Relaxed structures from a DFT study of an adlayer of atomic Ta on Si-terminated TaSi2(10-12)

They can include metastable forms and reference structures, such as a clean host or a free molecule. Learned potentials proposed many of the starting structures, and made any amorphous part.

A slab (Si60Ta51), relaxed in rev-vdW-DF2 with the first 45 atoms held:
111
Lattice="14.3049 0 0 -4.6427 10.6756 0 0 0 25" pbc="T T F"
Si 10.787 1.638 6
Si 6.519 2.264 6.038
Si -0.298 5.197 6
Si 9.74 5.822 6.038
Si 2.923 8.755 6
Si -1.344 9.381 6.038
Si 13.721 0.529 6.488
Si 2.636 4.087 6.488
Si 5.857 7.646 6.488
Ta 8.317 0.564 6.88
Si 4.068 1.101 6.86
Ta 11.538 4.123 6.88
Si 7.289 4.66 6.86
Ta 0.454 7.681 6.88
Si 10.509 8.218 6.86
Ta 0.257 3.004 7.31
Ta 3.478 6.563 7.31
Ta 6.698 10.121 7.31
Ta 1.67 0.107 7.74
Ta 4.891 3.665 7.74
Ta 8.112 7.224 7.74
Si 9.069 3.049 7.759
Si -2.015 6.607 7.759
Si 1.205 10.166 7.759
Si 12.182 1.921 8.132
Si 1.098 5.48 8.132
Si 4.319 9.038 8.132
Si 6.761 2.045 8.581
Si 2.493 2.671 8.62
Si 9.981 5.604 8.581
Si 5.714 6.229 8.62
Si -1.103 9.162 8.581
Si 8.935 9.788 8.62
Si 9.695 0.936 9.069
Si -1.389 4.494 9.069
Si 1.831 8.053 9.069
Si 0.042 1.508 9.442
Si 3.263 5.067 9.442
Si 6.483 8.625 9.442
Ta 4.291 0.971 9.461
Ta 7.512 4.53 9.461
Ta 10.733 8.088 9.461
Ta 10.536 3.411 9.891
Ta -0.548 6.97 9.891
Ta 2.672 10.528 9.891
Ta 11.96 0.479 10.297
Ta 4.049 7.607 10.259
Si 5.047 3.46 10.385
Ta 0.865 4.075 10.361
Si 8.284 6.981 10.363
Si -2.841 10.573 10.374
Si 8.179 2.333 10.692
Si 0.284 9.447 10.66
Si 11.35 5.836 10.78
Si 5.957 6.004 11.115
Si 9.197 9.525 11.148
Si 4.948 10.166 11.096
Si 2.754 2.485 11.218
Si 1.706 6.582 11.192
Si 12.799 3.02 11.259
Si -2.18 8.395 11.608
Si 5.719 1.342 11.67
Si 8.896 4.889 11.706
Ta 6.692 8.456 11.945
Si 10.398 1.849 12.049
Si 2.352 9.123 11.968
Si -0.866 5.533 12.122
Ta 0.336 1.34 12.19
Ta 3.524 4.963 12.195
Ta 3.386 0.211 12.391
Ta 6.531 3.845 12.51
Ta 9.8 7.279 12.492
Ta 8.037 0.808 12.743
Si 4.178 7.629 12.741
Ta 0.109 8.038 12.781
Si 12.191 0.26 12.885
Si 0.944 3.991 12.971
Ta 11.14 4.285 12.966
Si 9.843 9.609 13.473
Si 6.126 6.4 13.601
Si 3.324 2.6 13.667
Si 5.075 9.753 13.707
Si 1.841 6.594 13.847
Si 8.607 2.947 13.969
Ta -2.175 8.321 14.211
Ta 5.871 1.52 14.312
Ta 8.377 5.534 14.323
Ta 2.512 9.33 14.541
Ta 10.615 1.374 14.647
Ta 7.346 8.723 14.64
Si -0.193 10.002 14.599
Ta 1.861 0.32 14.739
Ta -0.751 5.458 14.684
Si 10.908 6.116 14.714
Ta 5.066 4.295 14.894
Ta 13.37 0.561 15.12
Ta 0.695 2.724 15.146
Si 12.476 3.085 15.22
Ta 2.444 4.618 15.192
Ta 4.079 7.046 15.195
Ta 9.868 8.237 15.742
Ta 0.483 7.785 15.82
Ta 10.072 3.899 15.85
Ta 8.241 1.099 15.963
Ta 3.768 1.873 16.1
Ta 7.274 3.623 16.126
Ta 6.642 6.562 16.195
Ta 4.97 9.515 16.24
Ta -2.008 6.997 16.719
Ta 1.173 10.537 16.689
Ta -1.536 9.64 16.828

A slab (Si60Ta53), relaxed in rev-vdW-DF2 with the first 45 atoms held:
113
Lattice="14.3049 0 0 -4.6427 10.6756 0 0 0 25" pbc="T T F"
Si 10.787 1.638 6
Si 6.519 2.264 6.038
Si -0.298 5.197 6
Si 9.74 5.822 6.038
Si 2.923 8.755 6
Si -1.344 9.381 6.038
Si 13.721 0.529 6.488
Si 2.636 4.087 6.488
Si 5.857 7.646 6.488
Ta 8.317 0.564 6.88
Si 4.068 1.101 6.86
Ta 11.538 4.123 6.88
Si 7.289 4.66 6.86
Ta 0.454 7.681 6.88
Si 10.509 8.218 6.86
Ta 0.257 3.004 7.31
Ta 3.478 6.563 7.31
Ta 6.698 10.121 7.31
Ta 1.67 0.107 7.74
Ta 4.891 3.665 7.74
Ta 8.112 7.224 7.74
Si 9.069 3.049 7.759
Si -2.015 6.607 7.759
Si 1.205 10.166 7.759
Si 12.182 1.921 8.132
Si 1.098 5.48 8.132
Si 4.319 9.038 8.132
Si 6.761 2.045 8.581
Si 2.493 2.671 8.62
Si 9.981 5.604 8.581
Si 5.714 6.229 8.62
Si -1.103 9.162 8.581
Si 8.935 9.788 8.62
Si 9.695 0.936 9.069
Si -1.389 4.494 9.069
Si 1.831 8.053 9.069
Si 0.042 1.508 9.442
Si 3.263 5.067 9.442
Si 6.483 8.625 9.442
Ta 4.291 0.971 9.461
Ta 7.512 4.53 9.461
Ta 10.733 8.088 9.461
Ta 10.536 3.411 9.891
Ta -0.548 6.97 9.891
Ta 2.672 10.528 9.891
Ta 11.935 0.49 10.267
Ta 0.878 4.045 10.338
Si 5.022 3.443 10.363
Si 8.251 7.005 10.367
Ta 4.092 7.614 10.36
Si -2.808 10.56 10.38
Si 8.127 2.33 10.666
Si 11.376 5.867 10.717
Si 0.261 9.441 10.73
Si 2.744 2.416 11.217
Si 12.782 3.058 11.159
Si 5.987 6.032 11.224
Si 1.735 6.56 11.218
Si 9.185 9.553 11.18
Si 4.953 10.123 11.168
Si 5.651 1.258 11.613
Si 8.918 4.856 11.637
Si -2.175 8.413 11.698
Ta 0.229 1.364 12.004
Si 10.215 1.99 11.97
Si -0.799 5.464 11.993
Si 2.396 9.072 12.032
Ta 3.577 4.935 12.197
Ta 6.789 8.498 12.188
Ta 6.562 3.745 12.418
Ta 9.828 7.301 12.387
Ta 3.255 0.189 12.589
Si 11.983 0.48 12.743
Ta 7.965 0.844 12.739
Ta 11.215 4.327 12.836
Ta 0.096 7.943 12.825
Si 0.989 3.823 12.953
Si 4.312 7.59 12.976
Si -4.24 9.876 13.532
Si 3.522 2.598 13.569
Si 6.501 6.214 13.739
Si 1.805 6.353 13.815
Si 5.163 10.166 13.835
Ta 5.694 1.111 14.189
Si 12.897 2.711 14.216
Ta 8.748 4.902 14.244
Ta 10.292 2.027 14.494
Ta -0.702 5.414 14.521
Ta -2.28 8.453 14.452
Si 7.662 2.661 14.579
Si 10.918 6.219 14.583
Ta 2.583 9.011 14.573
Ta 0.999 1.657 14.693
Si -0.077 9.638 14.739
Ta 8.559 7.846 14.773
Ta 5.273 3.985 14.911
Ta 12.661 0.137 15.037
Ta 2.202 4.214 15.211
Ta 3.96 6.436 15.222
Ta 5.875 8.292 15.241
Ta 3.512 1.147 15.814
Ta 8.304 0.565 15.899
Ta 0.589 7.456 15.947
Ta 11.314 4.077 15.989
Ta -3.889 9.85 16.189
Ta 6.997 5.842 16.282
Ta -0.185 3.579 16.426
Ta 8.699 3.562 16.725
Ta -1.896 6.527 16.732
Ta 6.142 2.27 16.825
Ta 9.604 6.348 16.848
Ta 1.256 10.274 16.81
Ta -1.364 9.24 17.042

A slab (Si60Ta53), relaxed in rev-vdW-DF2 with the first 45 atoms held:
113
Lattice="14.3049 0 0 -4.6427 10.6756 0 0 0 25" pbc="T T F"
Si 10.787 1.638 6
Si 6.519 2.264 6.038
Si -0.298 5.197 6
Si 9.74 5.822 6.038
Si 2.923 8.755 6
Si -1.344 9.381 6.038
Si 13.721 0.529 6.488
Si 2.636 4.087 6.488
Si 5.857 7.646 6.488
Ta 8.317 0.564 6.88
Si 4.068 1.101 6.86
Ta 11.538 4.123 6.88
Si 7.289 4.66 6.86
Ta 0.454 7.681 6.88
Si 10.509 8.218 6.86
Ta 0.257 3.004 7.31
Ta 3.478 6.563 7.31
Ta 6.698 10.121 7.31
Ta 1.67 0.107 7.74
Ta 4.891 3.665 7.74
Ta 8.112 7.224 7.74
Si 9.069 3.049 7.759
Si -2.015 6.607 7.759
Si 1.205 10.166 7.759
Si 12.182 1.921 8.132
Si 1.098 5.48 8.132
Si 4.319 9.038 8.132
Si 6.761 2.045 8.581
Si 2.493 2.671 8.62
Si 9.981 5.604 8.581
Si 5.714 6.229 8.62
Si -1.103 9.162 8.581
Si 8.935 9.788 8.62
Si 9.695 0.936 9.069
Si -1.389 4.494 9.069
Si 1.831 8.053 9.069
Si 0.042 1.508 9.442
Si 3.263 5.067 9.442
Si 6.483 8.625 9.442
Ta 4.291 0.971 9.461
Ta 7.512 4.53 9.461
Ta 10.733 8.088 9.461
Ta 10.536 3.411 9.891
Ta -0.548 6.97 9.891
Ta 2.672 10.528 9.891
Ta 11.942 0.495 10.303
Si 5.024 3.447 10.355
Ta 0.87 4.047 10.354
Si 8.246 6.999 10.358
Ta 4.088 7.605 10.355
Si -2.811 10.566 10.369
Si 8.15 2.34 10.668
Si 11.392 5.882 10.711
Si 0.269 9.438 10.725
Si 4.952 10.121 11.142
Si 2.738 2.434 11.207
Si 12.785 3.053 11.178
Si 5.97 6.01 11.219
Si 1.716 6.551 11.238
Si 9.174 9.552 11.169
Si 5.68 1.276 11.599
Si 8.893 4.86 11.631
Si -2.163 8.427 11.651
Ta 0.244 1.342 12.045
Si 10.27 1.96 11.972
Si -0.78 5.47 12.035
Si 2.396 9.067 12.027
Ta 6.745 8.467 12.14
Ta 3.562 4.936 12.197
Ta 6.56 3.731 12.426
Ta 9.814 7.32 12.379
Ta 3.324 0.21 12.503
Ta 7.988 0.835 12.712
Ta 11.161 4.374 12.798
Ta 0.104 7.954 12.841
Si 12.016 0.383 12.855
Si 4.286 7.571 12.965
Si 0.933 3.706 13.053
Si 3.685 2.636 13.508
Si 9.933 9.824 13.533
Si 6.505 6.214 13.73
Si 12.966 2.883 13.85
Si 5.149 10.14 13.78
Si 1.766 6.34 13.89
Ta 5.792 1.143 14.189
Ta 8.756 4.92 14.243
Ta -2.309 8.487 14.335
Ta 10.37 2.023 14.497
Si 7.764 2.649 14.561
Ta -0.683 5.37 14.592
Si 10.912 6.256 14.567
Ta 2.561 8.989 14.562
Ta 8.479 7.838 14.74
Si -0.182 9.802 14.675
Ta 1.565 1.113 14.78
Ta 5.406 4.008 14.962
Ta 13.048 0.714 15.113
Ta 2.283 4.144 15.162
Ta 3.97 6.403 15.203
Ta 5.806 8.279 15.22
Ta 8.363 0.509 15.869
Ta 11.415 4.132 15.94
Ta 0.428 7.606 15.89
Ta 3.898 1.716 16.028
Ta -0.022 2.936 16.134
Ta 10.224 9.373 16.242
Ta 6.985 5.859 16.321
Ta 8.829 3.552 16.692
Ta -2.065 6.848 16.719
Ta 9.57 6.297 16.847
Ta 1.217 10.241 16.767
Ta 6.382 2.246 16.919
Ta -1.531 9.642 16.864

A slab (Si60Ta53), relaxed in rev-vdW-DF2 with the first 45 atoms held:
113
Lattice="14.3049 0 0 -4.6427 10.6756 0 0 0 25" pbc="T T F"
Si 10.787 1.638 6
Si 6.519 2.264 6.038
Si -0.298 5.197 6
Si 9.74 5.822 6.038
Si 2.923 8.755 6
Si -1.344 9.381 6.038
Si 13.721 0.529 6.488
Si 2.636 4.087 6.488
Si 5.857 7.646 6.488
Ta 8.317 0.564 6.88
Si 4.068 1.101 6.86
Ta 11.538 4.123 6.88
Si 7.289 4.66 6.86
Ta 0.454 7.681 6.88
Si 10.509 8.218 6.86
Ta 0.257 3.004 7.31
Ta 3.478 6.563 7.31
Ta 6.698 10.121 7.31
Ta 1.67 0.107 7.74
Ta 4.891 3.665 7.74
Ta 8.112 7.224 7.74
Si 9.069 3.049 7.759
Si -2.015 6.607 7.759
Si 1.205 10.166 7.759
Si 12.182 1.921 8.132
Si 1.098 5.48 8.132
Si 4.319 9.038 8.132
Si 6.761 2.045 8.581
Si 2.493 2.671 8.62
Si 9.981 5.604 8.581
Si 5.714 6.229 8.62
Si -1.103 9.162 8.581
Si 8.935 9.788 8.62
Si 9.695 0.936 9.069
Si -1.389 4.494 9.069
Si 1.831 8.053 9.069
Si 0.042 1.508 9.442
Si 3.263 5.067 9.442
Si 6.483 8.625 9.442
Ta 4.291 0.971 9.461
Ta 7.512 4.53 9.461
Ta 10.733 8.088 9.461
Ta 10.536 3.411 9.891
Ta -0.548 6.97 9.891
Ta 2.672 10.528 9.891
Ta 11.946 0.496 10.345
Ta 0.863 4.061 10.307
Si 8.242 7.012 10.35
Si 5.03 3.453 10.361
Ta 4.087 7.6 10.382
Si -2.837 10.56 10.361
Si 8.16 2.315 10.689
Si 11.363 5.899 10.67
Si 0.304 9.433 10.69
Si 12.806 3.023 11.14
Si 2.739 2.436 11.164
Si 5.966 5.991 11.217
Si 1.7 6.591 11.204
Si 9.18 9.576 11.225
Si 4.951 10.114 11.227
Si 5.718 1.295 11.606
Si 8.906 4.843 11.605
Si -2.213 8.422 11.636
Si 10.266 1.955 12.012
Si -0.84 5.535 11.991
Ta 0.297 1.357 12.131
Ta 3.482 4.901 12.134
Si 2.415 9.068 12.054
Ta 6.762 8.476 12.203
Ta 3.396 0.198 12.365
Ta 6.59 3.739 12.412
Ta 9.76 7.299 12.429
Ta 11.179 4.404 12.721
Ta 7.984 0.849 12.811
Si 0.907 3.921 12.845
Ta 0.057 7.993 12.808
Si 12.155 0.479 12.956
Si 4.182 7.403 13.051
Si 3.54 2.627 13.507
Si 6.925 6.172 13.545
Si 12.958 2.993 13.736
Si 1.684 6.352 13.808
Si 9.638 9.841 13.758
Si 4.997 9.958 13.926
Ta 5.642 1.255 14.236
Ta 8.955 4.708 14.237
Ta -2.417 8.498 14.244
Ta 10.409 1.903 14.547
Ta -0.749 5.524 14.526
Si 10.955 6.193 14.563
Ta 2.45 8.969 14.592
Si -0.292 9.849 14.625
Ta 1.962 0.733 14.68
Si 7.662 2.676 14.69
Ta 5.186 4.197 14.772
Ta 8.673 7.609 14.978
Ta 1.982 4.047 15.077
Ta 5.676 7.817 15.133
Ta 7.244 10.066 15.223
Ta 13.721 1.339 15.365
Ta 3.523 6.288 15.459
Ta 8.274 0.496 15.918
Ta 11.57 4.052 15.898
Ta 0.28 7.708 15.908
Ta 3.851 2.036 16.2
Ta 7.148 5.402 16.21
Ta 10.124 9.488 16.352
Ta -2.276 7.111 16.679
Ta 1.105 10.452 16.723
Ta 9.103 3.145 16.783
Ta 6.369 2.519 16.926
Ta -1.606 9.849 16.882
Ta 9.643 5.824 16.97

A slab (Si60Ta54), relaxed in rev-vdW-DF2 with the first 45 atoms held:
114
Lattice="14.3049 0 0 -4.6427 10.6756 0 0 0 25" pbc="T T F"
Si 10.787 1.638 6
Si 6.519 2.264 6.038
Si -0.298 5.197 6
Si 9.74 5.822 6.038
Si 2.923 8.755 6
Si -1.344 9.381 6.038
Si 13.721 0.529 6.488
Si 2.636 4.087 6.488
Si 5.857 7.646 6.488
Ta 8.317 0.564 6.88
Si 4.068 1.101 6.86
Ta 11.538 4.123 6.88
Si 7.289 4.66 6.86
Ta 0.454 7.681 6.88
Si 10.509 8.218 6.86
Ta 0.257 3.004 7.31
Ta 3.478 6.563 7.31
Ta 6.698 10.121 7.31
Ta 1.67 0.107 7.74
Ta 4.891 3.665 7.74
Ta 8.112 7.224 7.74
Si 9.069 3.049 7.759
Si -2.015 6.607 7.759
Si 1.205 10.166 7.759
Si 12.182 1.921 8.132
Si 1.098 5.48 8.132
Si 4.319 9.038 8.132
Si 6.761 2.045 8.581
Si 2.493 2.671 8.62
Si 9.981 5.604 8.581
Si 5.714 6.229 8.62
Si -1.103 9.162 8.581
Si 8.935 9.788 8.62
Si 9.695 0.936 9.069
Si -1.389 4.494 9.069
Si 1.831 8.053 9.069
Si 0.042 1.508 9.442
Si 3.263 5.067 9.442
Si 6.483 8.625 9.442
Ta 4.291 0.971 9.461
Ta 7.512 4.53 9.461
Ta 10.733 8.088 9.461
Ta 10.536 3.411 9.891
Ta -0.548 6.97 9.891
Ta 2.672 10.528 9.891
Ta 11.952 0.489 10.351
Si 5.027 3.443 10.351
Ta 0.868 4.048 10.35
Si 8.247 7.001 10.351
Ta 4.089 7.606 10.35
Si -2.837 10.559 10.351
Si 8.148 2.335 10.702
Si 11.369 5.893 10.702
Si 0.285 9.452 10.703
Si 2.739 2.43 11.195
Si 12.791 3.028 11.179
Si 5.96 5.989 11.195
Si 1.707 6.586 11.179
Si 9.181 9.547 11.195
Si 4.928 10.145 11.18
Si 5.675 1.285 11.642
Si 8.896 4.844 11.641
Si -2.187 8.402 11.642
Si 10.281 1.942 12.017
Si -0.802 5.5 12.017
Si 2.418 9.059 12.017
Ta 0.272 1.348 12.09
Ta 3.492 4.906 12.09
Ta 6.713 8.465 12.091
Ta 3.326 0.201 12.43
Ta 6.546 3.76 12.43
Ta 9.768 7.318 12.43
Ta 7.96 0.852 12.787
Ta 11.181 4.41 12.787
Ta 0.097 7.968 12.788
Si 12.039 0.314 12.98
Si 0.955 3.871 12.979
Si 4.175 7.429 12.979
Si 3.67 2.701 13.536
Si 6.891 6.258 13.536
Si -4.192 9.818 13.536
Si 12.897 2.876 13.793
Si 1.813 6.433 13.793
Si 5.03 9.99 13.791
Ta 5.687 1.319 14.299
Ta 8.909 4.877 14.298
Ta -2.175 8.435 14.299
Ta 10.411 1.916 14.547
Ta -0.672 5.474 14.547
Ta 2.548 9.031 14.548
Si 7.734 2.725 14.617
Si 10.956 6.283 14.617
Si -0.128 9.842 14.617
Ta 2.079 0.843 14.878
Ta 5.298 4.402 14.878
Ta 8.522 7.957 14.877
Ta 13.412 0.759 15.114
Ta 2.325 4.316 15.115
Ta 5.545 7.873 15.114
Ta 0.259 2.974 15.775
Ta 3.479 6.53 15.777
Ta 6.704 10.088 15.764
Ta 8.346 0.559 15.917
Ta 11.567 4.118 15.918
Ta 0.483 7.676 15.918
Ta 3.948 2.143 16.28
Ta 7.169 5.7 16.279
Ta -3.916 9.259 16.279
Ta 9.088 3.329 16.736
Ta -1.996 6.888 16.736
Ta 1.225 10.446 16.736
Ta 6.478 2.574 16.921
Ta 9.699 6.132 16.921
Ta -1.386 9.691 16.921

A slab (Si60Ta54), relaxed in rev-vdW-DF2 with the first 45 atoms held:
114
Lattice="14.3049 0 0 -4.6427 10.6756 0 0 0 25" pbc="T T F"
Si 10.787 1.638 6
Si 6.519 2.264 6.038
Si -0.298 5.197 6
Si 9.74 5.822 6.038
Si 2.923 8.755 6
Si -1.344 9.381 6.038
Si 13.721 0.529 6.488
Si 2.636 4.087 6.488
Si 5.857 7.646 6.488
Ta 8.317 0.564 6.88
Si 4.068 1.101 6.86
Ta 11.538 4.123 6.88
Si 7.289 4.66 6.86
Ta 0.454 7.681 6.88
Si 10.509 8.218 6.86
Ta 0.257 3.004 7.31
Ta 3.478 6.563 7.31
Ta 6.698 10.121 7.31
Ta 1.67 0.107 7.74
Ta 4.891 3.665 7.74
Ta 8.112 7.224 7.74
Si 9.069 3.049 7.759
Si -2.015 6.607 7.759
Si 1.205 10.166 7.759
Si 12.182 1.921 8.132
Si 1.098 5.48 8.132
Si 4.319 9.038 8.132
Si 6.761 2.045 8.581
Si 2.493 2.671 8.62
Si 9.981 5.604 8.581
Si 5.714 6.229 8.62
Si -1.103 9.162 8.581
Si 8.935 9.788 8.62
Si 9.695 0.936 9.069
Si -1.389 4.494 9.069
Si 1.831 8.053 9.069
Si 0.042 1.508 9.442
Si 3.263 5.067 9.442
Si 6.483 8.625 9.442
Ta 4.291 0.971 9.461
Ta 7.512 4.53 9.461
Ta 10.733 8.088 9.461
Ta 10.536 3.411 9.891
Ta -0.548 6.97 9.891
Ta 2.672 10.528 9.891
Ta 11.955 0.506 10.328
Ta 4.08 7.606 10.334
Si 5.029 3.448 10.355
Ta 0.865 4.041 10.362
Si 8.247 7 10.363
Si -2.834 10.564 10.351
Si 8.161 2.336 10.692
Si 11.365 5.889 10.707
Si 0.294 9.44 10.682
Si 4.942 10.152 11.143
Si 2.751 2.43 11.199
Si 12.777 3.04 11.201
Si 5.951 5.998 11.22
Si 1.723 6.553 11.207
Si 9.171 9.554 11.175
Si 5.699 1.272 11.615
Si 8.88 4.868 11.65
Si -2.174 8.403 11.611
Si 10.297 1.943 12.006
Si -0.814 5.511 12.033
Si 2.409 9.075 12.014
Ta 0.271 1.348 12.091
Ta 6.706 8.473 12.098
Ta 3.534 4.915 12.18
Ta 3.357 0.18 12.41
Ta 6.564 3.737 12.432
Ta 9.783 7.342 12.411
Ta 7.985 0.823 12.753
Ta 11.147 4.456 12.829
Ta 0.105 7.976 12.783
Si 12.051 0.264 12.948
Si 4.256 7.554 12.933
Si 0.941 3.866 12.996
Si 3.684 2.591 13.528
Si 10.051 9.776 13.507
Si 6.492 6.271 13.712
Si 12.859 2.868 13.794
Si 5.188 10.125 13.78
Si 1.71 6.367 13.853
Ta -2.175 8.395 14.236
Ta 5.752 1.188 14.254
Ta 8.696 4.969 14.288
Ta 2.542 8.987 14.544
Ta 10.434 1.97 14.55
Si 7.782 2.641 14.574
Ta -0.74 5.432 14.577
Si 10.77 6.37 14.655
Si -0.173 9.813 14.666
Ta 2.009 0.733 14.827
Ta 8.259 8.045 14.797
Ta 5.422 4.043 14.943
Ta 13.353 0.697 15.108
Ta 2.367 4.185 15.09
Ta 3.862 6.344 15.161
Ta 5.511 8.239 15.308
Ta 0.246 2.919 15.716
Ta 8.392 0.478 15.922
Ta 11.427 4.2 15.902
Ta 0.431 7.636 15.914
Ta -3.975 9.143 16.182
Ta 6.566 10.405 16.151
Ta 3.961 1.911 16.256
Ta 6.967 5.813 16.333
Ta 8.951 3.472 16.687
Ta -2.089 6.893 16.728
Ta 1.248 10.32 16.756
Ta 9.506 6.274 16.915
Ta -1.452 9.641 16.926
Ta 6.481 2.356 16.967

A slab (Si60Ta54), relaxed in rev-vdW-DF2 with the first 45 atoms held:
114
Lattice="14.3049 0 0 -4.6427 10.6756 0 0 0 25" pbc="T T F"
Si 10.787 1.638 6
Si 6.519 2.264 6.038
Si -0.298 5.197 6
Si 9.74 5.822 6.038
Si 2.923 8.755 6
Si -1.344 9.381 6.038
Si 13.721 0.529 6.488
Si 2.636 4.087 6.488
Si 5.857 7.646 6.488
Ta 8.317 0.564 6.88
Si 4.068 1.101 6.86
Ta 11.538 4.123 6.88
Si 7.289 4.66 6.86
Ta 0.454 7.681 6.88
Si 10.509 8.218 6.86
Ta 0.257 3.004 7.31
Ta 3.478 6.563 7.31
Ta 6.698 10.121 7.31
Ta 1.67 0.107 7.74
Ta 4.891 3.665 7.74
Ta 8.112 7.224 7.74
Si 9.069 3.049 7.759
Si -2.015 6.607 7.759
Si 1.205 10.166 7.759
Si 12.182 1.921 8.132
Si 1.098 5.48 8.132
Si 4.319 9.038 8.132
Si 6.761 2.045 8.581
Si 2.493 2.671 8.62
Si 9.981 5.604 8.581
Si 5.714 6.229 8.62
Si -1.103 9.162 8.581
Si 8.935 9.788 8.62
Si 9.695 0.936 9.069
Si -1.389 4.494 9.069
Si 1.831 8.053 9.069
Si 0.042 1.508 9.442
Si 3.263 5.067 9.442
Si 6.483 8.625 9.442
Ta 4.291 0.971 9.461
Ta 7.512 4.53 9.461
Ta 10.733 8.088 9.461
Ta 10.536 3.411 9.891
Ta -0.548 6.97 9.891
Ta 2.672 10.528 9.891
Ta 11.954 0.478 10.312
Ta 0.869 4.037 10.312
Ta 4.09 7.595 10.312
Si 5.067 3.442 10.374
Si 8.288 7 10.374
Si -2.797 10.559 10.374
Si 8.13 2.343 10.746
Si 11.351 5.901 10.746
Si 0.267 9.46 10.746
Si 12.797 3.015 11.143
Si 1.713 6.574 11.143
Si 4.934 10.132 11.143
Si 2.751 2.431 11.216
Si 5.971 5.99 11.216
Si 9.192 9.548 11.216
Si 5.668 1.303 11.691
Si 8.888 4.862 11.691
Si -2.196 8.42 11.691
Ta 0.293 1.376 12.034
Si 10.298 1.862 11.979
Ta 3.514 4.934 12.034
Si -0.786 5.421 11.979
Ta 6.734 8.493 12.034
Si 2.434 8.979 11.979
Ta 3.277 0.23 12.563
Ta 6.498 3.789 12.563
Ta 9.719 7.347 12.563
Ta 7.977 0.732 12.752
Ta 11.197 4.29 12.752
Ta 0.113 7.849 12.752
Si 12.123 0.224 12.924
Si 1.039 3.782 12.923
Si 4.259 7.341 12.923
Si 3.766 2.836 13.537
Si 6.986 6.394 13.537
Si -4.098 9.953 13.537
Si -1.18 2.955 13.849
Si 2.041 6.513 13.849
Si 5.262 10.072 13.849
Si 8.067 2.64 14.338
Si 11.287 6.199 14.338
Si 0.203 9.757 14.338
Ta 5.729 1.433 14.429
Ta 8.95 4.992 14.429
Ta -2.134 8.551 14.428
Ta 10.588 1.915 14.525
Ta -0.496 5.474 14.525
Ta 2.725 9.032 14.525
Ta 1.646 1.514 14.755
Ta 4.866 5.073 14.755
Ta 8.088 8.631 14.754
Ta 13.229 0.808 15.169
Ta 2.144 4.366 15.169
Ta 5.365 7.925 15.169
Ta 8.384 0.583 15.884
Ta 11.604 4.142 15.884
Ta 0.52 7.7 15.884
Ta 3.91 2.55 16.206
Ta 7.131 6.109 16.206
Ta -3.953 9.667 16.206
Ta -0.015 3.167 16.296
Ta 6.579 3.24 16.328
Ta 3.206 6.725 16.296
Ta 9.8 6.798 16.329
Ta 6.428 10.284 16.295
Ta -1.284 10.356 16.329
Ta 9.125 3.242 16.651
Ta -1.959 6.803 16.65
Ta 1.262 10.359 16.65

A slab (Si60Ta54), relaxed in rev-vdW-DF2 with the first 45 atoms held:
114
Lattice="14.3049 0 0 -4.6427 10.6756 0 0 0 25" pbc="T T F"
Si 10.787 1.638 6
Si 6.519 2.264 6.038
Si -0.298 5.197 6
Si 9.74 5.822 6.038
Si 2.923 8.755 6
Si -1.344 9.381 6.038
Si 13.721 0.529 6.488
Si 2.636 4.087 6.488
Si 5.857 7.646 6.488
Ta 8.317 0.564 6.88
Si 4.068 1.101 6.86
Ta 11.538 4.123 6.88
Si 7.289 4.66 6.86
Ta 0.454 7.681 6.88
Si 10.509 8.218 6.86
Ta 0.257 3.004 7.31
Ta 3.478 6.563 7.31
Ta 6.698 10.121 7.31
Ta 1.67 0.107 7.74
Ta 4.891 3.665 7.74
Ta 8.112 7.224 7.74
Si 9.069 3.049 7.759
Si -2.015 6.607 7.759
Si 1.205 10.166 7.759
Si 12.182 1.921 8.132
Si 1.098 5.48 8.132
Si 4.319 9.038 8.132
Si 6.761 2.045 8.581
Si 2.493 2.671 8.62
Si 9.981 5.604 8.581
Si 5.714 6.229 8.62
Si -1.103 9.162 8.581
Si 8.935 9.788 8.62
Si 9.695 0.936 9.069
Si -1.389 4.494 9.069
Si 1.831 8.053 9.069
Si 0.042 1.508 9.442
Si 3.263 5.067 9.442
Si 6.483 8.625 9.442
Ta 4.291 0.971 9.461
Ta 7.512 4.53 9.461
Ta 10.733 8.088 9.461
Ta 10.536 3.411 9.891
Ta -0.548 6.97 9.891
Ta 2.672 10.528 9.891
Ta 11.949 0.492 10.343
Ta 0.862 4.046 10.346
Si 8.257 7.002 10.347
Ta 4.089 7.617 10.323
Si 5.027 3.441 10.359
Si -2.834 10.565 10.361
Si 8.15 2.331 10.719
Si 11.366 5.886 10.701
Si 0.304 9.45 10.69
Si 1.721 6.592 11.145
Si 2.732 2.434 11.214
Si 12.796 2.999 11.214
Si 5.947 5.993 11.179
Si 9.187 9.558 11.191
Si 4.916 10.16 11.187
Si 5.681 1.306 11.643
Si 8.896 4.844 11.634
Si -2.173 8.392 11.616
Si 10.288 1.933 12.034
Si -0.82 5.513 12.022
Si 2.446 9.047 11.996
Ta 3.491 4.916 12.093
Ta 6.708 8.472 12.059
Ta 0.316 1.365 12.174
Ta 3.367 0.184 12.419
Ta 6.55 3.775 12.422
Ta 9.766 7.314 12.428
Ta 7.947 0.844 12.823
Ta 11.169 4.425 12.806
Ta 0.119 7.943 12.756
Si 12.025 0.243 12.985
Si 1.033 3.978 12.951
Si 4.202 7.386 12.957
Si 6.819 6.267 13.521
Si 10.057 9.716 13.534
Si 3.393 2.712 13.664
Si 12.79 2.801 13.826
Si 1.953 6.553 13.79
Si 5.108 10.014 13.84
Ta -2.116 8.35 14.244
Ta 5.557 1.38 14.289
Ta 8.855 4.894 14.285
Ta 2.584 9.096 14.528
Ta 10.399 1.854 14.593
Si 7.647 2.758 14.618
Ta -0.678 5.434 14.554
Si -0.072 9.777 14.584
Si 10.878 6.312 14.658
Ta 5.124 4.46 14.817
Ta 2.132 0.51 14.868
Ta 8.338 8.013 14.863
Ta 13.345 0.615 15.135
Ta 5.487 7.879 15.132
Ta 0.58 2.789 15.192
Ta 2.338 4.616 15.256
Ta 8.267 0.609 15.923
Ta 11.497 4.12 15.889
Ta 0.517 7.618 15.924
Ta 3.332 6.835 16.107
Ta 6.601 10.084 16.051
Ta 7.089 5.687 16.246
Ta -3.913 9.077 16.237
Ta 3.797 2.186 16.286
Ta 9.002 3.361 16.728
Ta -2.001 6.833 16.736
Ta 1.169 10.508 16.714
Ta 6.341 2.652 16.886
Ta 9.619 6.143 16.924
Ta -1.381 9.58 16.933
